Relaxed structures: Immm RbO(011) on Immm CsO(011)

8 cells of RbO(011) on 7 of CsO(011), with [100] along [31-1]; the film is strained by −0.2% and −3.1% in the plane and +1.5% along its normal. The learned potential PET-MAD placed the film on the substrate, for up to three pairs of terminations. DFT then relaxed up to 6 Å on each side of the interface, with the rest of the substrate held and the rest of the film rigid, and the same atoms of each slab alone.

The interface (56 Cs, 120 O and 64 Rb atoms), relaxed in r2SCAN+rVV10:
240
Lattice="-6.4211 -4.9187 0 10.7018 -14.7561 0 0 0 50.4" pbc="T T F"
Cs 4.264 -18.096 7.076
Cs 2.123 -13.177 7.076
Cs 6.404 -13.177 7.076
Cs -0.017 -8.258 7.076
Cs 4.264 -8.258 7.076
Cs -2.157 -3.34 7.076
Cs 2.123 -3.34 7.076
O 4.261 -15.022 7.8
O 8.541 -15.022 7.8
O -2.16 -10.103 7.8
O 2.12 -10.103 7.8
O 6.401 -10.103 7.8
O -4.301 -5.184 7.8
O -0.02 -5.184 7.8
O 4.262 -14.012 8.915
O 8.543 -14.011 8.915
O -2.159 -9.093 8.915
O 2.122 -9.093 8.915
O 6.402 -9.093 8.915
O -4.299 -4.174 8.915
O -0.019 -4.174 8.915
Cs 2.128 -15.917 9.558
Cs 6.408 -15.917 9.558
Cs -0.013 -10.999 9.558
Cs 4.268 -10.999 9.558
Cs -2.153 -6.08 9.558
Cs 2.128 -6.08 9.558
Cs -0.013 -1.161 9.558
Cs 4.281 -13.858 12.021
Cs 8.561 -13.858 12.021
Cs -2.14 -8.94 12.021
Cs 2.14 -8.94 12.021
Cs 6.421 -8.94 12.021
Cs -4.281 -4.021 12.021
Cs 0 -4.021 12.021
O 2.14 -15.764 12.656
O 6.421 -15.764 12.656
O 0 -10.846 12.656
O 4.281 -10.846 12.656
O -2.14 -5.927 12.656
O 2.14 -5.927 12.656
O 0 -1.008 12.656
O 2.14 -14.787 13.803
O 6.421 -14.787 13.803
O 0 -9.868 13.803
O 4.281 -9.868 13.803
O -2.14 -4.949 13.803
O 2.14 -4.949 13.803
O 0 -0.03 13.803
Cs 4.281 -16.693 14.438
Cs 2.14 -11.774 14.438
Cs 6.421 -11.774 14.438
Cs -4.281 -6.855 14.438
Cs 0 -6.855 14.438
Cs 4.281 -6.855 14.438
Cs -2.14 -1.937 14.438
Cs 4.281 -19.553 16.878
Cs 2.14 -14.634 16.878
Cs 6.421 -14.634 16.878
Cs 0 -9.716 16.878
Cs 4.281 -9.716 16.878
Cs -2.14 -4.797 16.878
Cs 2.14 -4.797 16.878
O 4.281 -16.54 17.514
O 2.14 -11.622 17.514
O 6.421 -11.621 17.514
O -4.281 -6.703 17.514
O 0 -6.703 17.514
O 4.281 -6.703 17.514
O -2.14 -1.784 17.514
O 4.281 -15.563 18.66
O 8.561 -15.563 18.66
O -2.14 -10.644 18.66
O 2.14 -10.644 18.66
O 6.421 -10.644 18.66
O -4.281 -5.725 18.66
O 0 -5.725 18.66
Cs 6.421 -17.469 19.295
Cs 0 -12.55 19.295
Cs 4.281 -12.55 19.295
Cs 8.561 -12.55 19.295
Cs -2.14 -7.631 19.295
Cs 2.14 -7.631 19.295
Cs 0 -2.713 19.295
Cs -2.179 -10.509 21.722
Cs 6.466 -10.49 21.736
Cs 4.343 -15.426 21.756
Cs 8.604 -15.391 21.784
Cs 2.187 -10.46 21.757
Cs -4.293 -5.611 21.754
Cs -0.008 -5.547 21.79
O 6.452 -17.303 22.425
O 0.011 -12.426 22.378
O 4.343 -12.354 22.426
O -2.187 -7.51 22.399
O 8.642 -12.451 22.462
O 2.132 -7.477 22.472
O 0.026 -2.604 22.519
O 0.03 -11.37 23.435
O 2.238 -16.32 23.528
O 6.445 -16.265 23.509
O 4.314 -11.321 23.512
O -2.167 -6.468 23.475
O 2.112 -6.452 23.565
O 0.029 -1.572 23.604
Cs 2.219 -13.358 24.045
Cs -0.066 -8.434 24.083
Cs 4.408 -18.276 24.218
Cs 6.461 -13.124 24.249
Cs -2.182 -3.393 24.2
Cs 4.302 -8.236 24.255
Cs 2.163 -3.454 24.306
Rb 2.719 -17.231 27.134
Rb -3.532 -5.077 27.122
Rb -0.281 -2.425 27.1
Rb 5.963 -15.024 27.159
Rb 4.953 -10.04 27.213
Rb -2.366 -9.899 27.157
Rb 0.878 -7.291 27.214
Rb 1.719 -12.283 27.265
O 4.468 -19.457 27.743
O 6.488 -12.3 27.737
O -2.994 -2.394 27.695
O 3.273 -14.623 27.815
O -0.947 -12.232 27.787
O -1.841 -7.222 27.76
O 1.374 -4.633 27.777
O 2.286 -9.657 27.853
O 7.134 -13.103 28.835
O -5.613 -5.535 28.839
O -2.364 -3.189 28.807
O 3.901 -15.478 28.887
O -0.325 -13.039 28.896
O 2.9 -10.492 28.946
O -1.231 -8.025 28.877
O 1.985 -5.454 28.885
Rb 8.801 -15.24 29.422
Rb 5.623 -17.663 29.451
Rb 1.204 -15.299 29.485
Rb 4.455 -12.815 29.492
Rb 0.19 -10.306 29.515
Rb 3.435 -7.816 29.522
Rb -3.935 -7.732 29.483
Rb -0.74 -5.312 29.453
Rb 4.124 -15.439 31.778
Rb -0.147 -12.976 31.785
Rb 7.339 -12.987 31.775
Rb 3.064 -10.511 31.788
Rb -1.212 -8.04 31.781
Rb -5.509 -5.585 31.769
Rb 1.995 -5.574 31.777
Rb -2.291 -3.134 31.769
O 5.729 -17.678 32.355
O 1.448 -15.218 32.355
O 8.939 -15.218 32.355
O 4.659 -12.759 32.355
O 0.378 -10.3 32.355
O -3.903 -7.84 32.355
O 3.588 -7.84 32.355
O -0.692 -5.381 32.355
O 2.026 -16.012 33.507
O 5.237 -13.553 33.507
O 0.956 -11.093 33.507
O -3.325 -8.634 33.507
O 4.167 -8.634 33.507
O -0.114 -6.175 33.507
O -4.395 -3.715 33.507
O -1.184 -1.256 33.507
Rb 3.624 -18.25 34.08
Rb 6.834 -15.791 34.08
Rb 2.554 -13.331 34.08
Rb -1.727 -10.872 34.08
Rb 5.764 -10.872 34.08
Rb 1.484 -8.413 34.08
Rb -2.797 -5.953 34.08
Rb 0.413 -3.494 34.08
Rb 2.079 -16.064 36.391
Rb 5.289 -13.604 36.391
Rb 1.008 -11.145 36.391
Rb -3.272 -8.686 36.391
Rb 4.219 -8.686 36.391
Rb -0.062 -6.226 36.391
Rb -4.343 -3.767 36.391
Rb -1.132 -1.308 36.391
O 3.684 -18.301 36.965
O 6.894 -15.841 36.965
O 2.614 -13.382 36.965
O -1.667 -10.923 36.965
O 5.824 -10.923 36.965
O 1.543 -8.463 36.965
O -2.737 -6.004 36.965
O 0.473 -3.545 36.965
O 4.262 -19.095 38.117
O 7.473 -16.635 38.117
O 3.192 -14.176 38.117
O -1.089 -11.717 38.117
O 6.402 -11.717 38.117
O 2.122 -9.257 38.117
O -2.159 -6.798 38.117
O 1.051 -4.339 38.117
Rb 4.789 -16.414 38.69
Rb 0.509 -13.955 38.69
Rb 8 -13.955 38.69
Rb 3.719 -11.495 38.69
Rb -0.562 -9.036 38.69
Rb -4.842 -6.577 38.69
Rb 2.649 -6.577 38.69
Rb -1.632 -4.117 38.69
Rb 4.312 -19.138 41.002
Rb 7.522 -16.679 41.002
Rb 3.241 -14.22 41.002
Rb -1.039 -11.76 41.002
Rb 6.452 -11.76 41.002
Rb 2.171 -9.301 41.002
Rb -2.11 -6.842 41.002
Rb 1.101 -4.382 41.002
O 4.831 -16.471 41.582
O 0.551 -14.011 41.582
O 8.042 -14.011 41.582
O 3.761 -11.552 41.582
O -0.52 -9.092 41.582
O -4.8 -6.633 41.582
O 2.691 -6.633 41.582
O -1.59 -4.174 41.582
O 5.437 -17.266 42.72
O 1.156 -14.807 42.72
O 8.647 -14.807 42.72
O 4.367 -12.348 42.72
O 0.086 -9.888 42.72
O -4.195 -7.429 42.72
O 3.296 -7.429 42.72
O -0.984 -4.97 42.72
Rb 2.757 -17.07 43.316
Rb 5.967 -14.61 43.316
Rb 1.687 -12.151 43.316
Rb -2.594 -9.692 43.316
Rb 4.897 -9.692 43.316
Rb 0.616 -7.232 43.316
Rb -3.664 -4.773 43.316
Rb -0.454 -2.314 43.316

The strained slab of Immm RbO(011) alone (64 O and 64 Rb atoms), relaxed in r2SCAN+rVV10:
128
Lattice="-6.4211 -4.9187 0 10.7018 -14.7561 0 0 0 30.24" pbc="T T F"
Rb 2.851 -17.285 7.043
Rb 6.062 -14.826 7.043
Rb 1.781 -12.366 7.044
Rb -2.5 -9.907 7.043
Rb 4.992 -9.906 7.044
Rb 0.711 -7.447 7.043
Rb -3.57 -4.988 7.042
Rb -0.359 -2.529 7.042
O 4.445 -19.536 7.666
O 7.656 -17.077 7.666
O 3.375 -14.618 7.667
O -0.906 -12.158 7.667
O 6.586 -12.159 7.667
O 2.305 -9.699 7.667
O -1.976 -7.24 7.666
O 1.234 -4.78 7.667
O 7.22 -12.994 8.75
O -1.342 -8.075 8.75
O -5.622 -5.615 8.75
O -2.412 -3.156 8.749
O 4.009 -15.453 8.75
O -0.272 -12.993 8.751
O 2.939 -10.534 8.75
O 1.868 -5.615 8.751
Rb 5.587 -17.679 9.371
Rb 1.305 -15.221 9.371
Rb 8.797 -15.22 9.371
Rb 4.516 -12.761 9.371
Rb 0.235 -10.301 9.372
Rb -4.046 -7.842 9.371
Rb 3.445 -7.842 9.372
Rb -0.836 -5.383 9.371
Rb 4.147 -15.412 11.671
Rb -0.134 -12.953 11.671
Rb 7.357 -12.953 11.671
Rb 3.077 -10.494 11.671
Rb -1.204 -8.034 11.671
Rb -5.485 -5.575 11.671
Rb 2.006 -5.575 11.671
Rb -2.274 -3.116 11.671
O 5.748 -17.655 12.244
O 1.468 -15.196 12.244
O 8.959 -15.196 12.244
O 4.678 -12.736 12.244
O 0.397 -10.277 12.244
O -3.883 -7.818 12.244
O 3.608 -7.817 12.244
O -0.673 -5.358 12.244
O 2.046 -15.989 13.397
O 5.256 -13.53 13.397
O 0.976 -11.071 13.397
O -3.305 -8.611 13.397
O 4.186 -8.611 13.397
O -0.095 -6.152 13.397
O -4.375 -3.693 13.397
O -1.165 -1.233 13.397
Rb 3.643 -18.227 13.969
Rb 6.854 -15.768 13.969
Rb 2.573 -13.309 13.969
Rb -1.707 -10.849 13.969
Rb 5.784 -10.849 13.969
Rb 1.503 -8.39 13.969
Rb -2.778 -5.931 13.969
Rb 0.433 -3.471 13.969
Rb 2.098 -16.041 16.281
Rb 5.309 -13.582 16.281
Rb 1.028 -11.122 16.281
Rb -3.253 -8.663 16.281
Rb 4.238 -8.663 16.281
Rb -0.042 -6.204 16.281
Rb -4.323 -3.744 16.281
Rb -1.113 -1.285 16.281
O 3.703 -18.278 16.854
O 6.914 -15.819 16.854
O 2.633 -13.36 16.854
O -1.648 -10.9 16.854
O 5.844 -10.9 16.854
O 1.563 -8.441 16.854
O -2.718 -5.981 16.854
O 0.493 -3.522 16.854
O 4.281 -19.072 18.006
O 7.492 -16.613 18.006
O 3.211 -14.153 18.006
O -1.069 -11.694 18.006
O 6.422 -11.694 18.006
O 2.141 -9.235 18.006
O -2.14 -6.775 18.006
O 1.071 -4.316 18.006
Rb 4.809 -16.391 18.579
Rb 0.528 -13.932 18.579
Rb 8.019 -13.932 18.579
Rb 3.739 -11.473 18.579
Rb -0.542 -9.013 18.579
Rb -4.823 -6.554 18.579
Rb 2.668 -6.554 18.579
Rb -1.612 -4.095 18.579
Rb 4.331 -19.116 20.891
Rb 7.542 -16.656 20.891
Rb 3.261 -14.197 20.891
Rb -1.02 -11.738 20.891
Rb 6.471 -11.738 20.891
Rb 2.191 -9.278 20.891
Rb -2.09 -6.819 20.891
Rb 1.121 -4.359 20.891
O 4.851 -16.448 21.472
O 0.57 -13.988 21.472
O 8.061 -13.988 21.472
O 3.781 -11.529 21.472
O -0.5 -9.07 21.472
O -4.781 -6.61 21.472
O 2.71 -6.61 21.472
O -1.57 -4.151 21.472
O 5.456 -17.244 22.61
O 1.175 -14.784 22.61
O 8.667 -14.784 22.61
O 4.386 -12.325 22.61
O 0.105 -9.866 22.61
O -4.175 -7.406 22.61
O 3.316 -7.406 22.61
O -0.965 -4.947 22.61
Rb 2.776 -17.047 23.206
Rb 5.987 -14.588 23.206
Rb 1.706 -12.128 23.206
Rb -2.575 -9.669 23.206
Rb 4.917 -9.669 23.206
Rb 0.636 -7.21 23.206
Rb -3.645 -4.75 23.206
Rb -0.434 -2.291 23.206
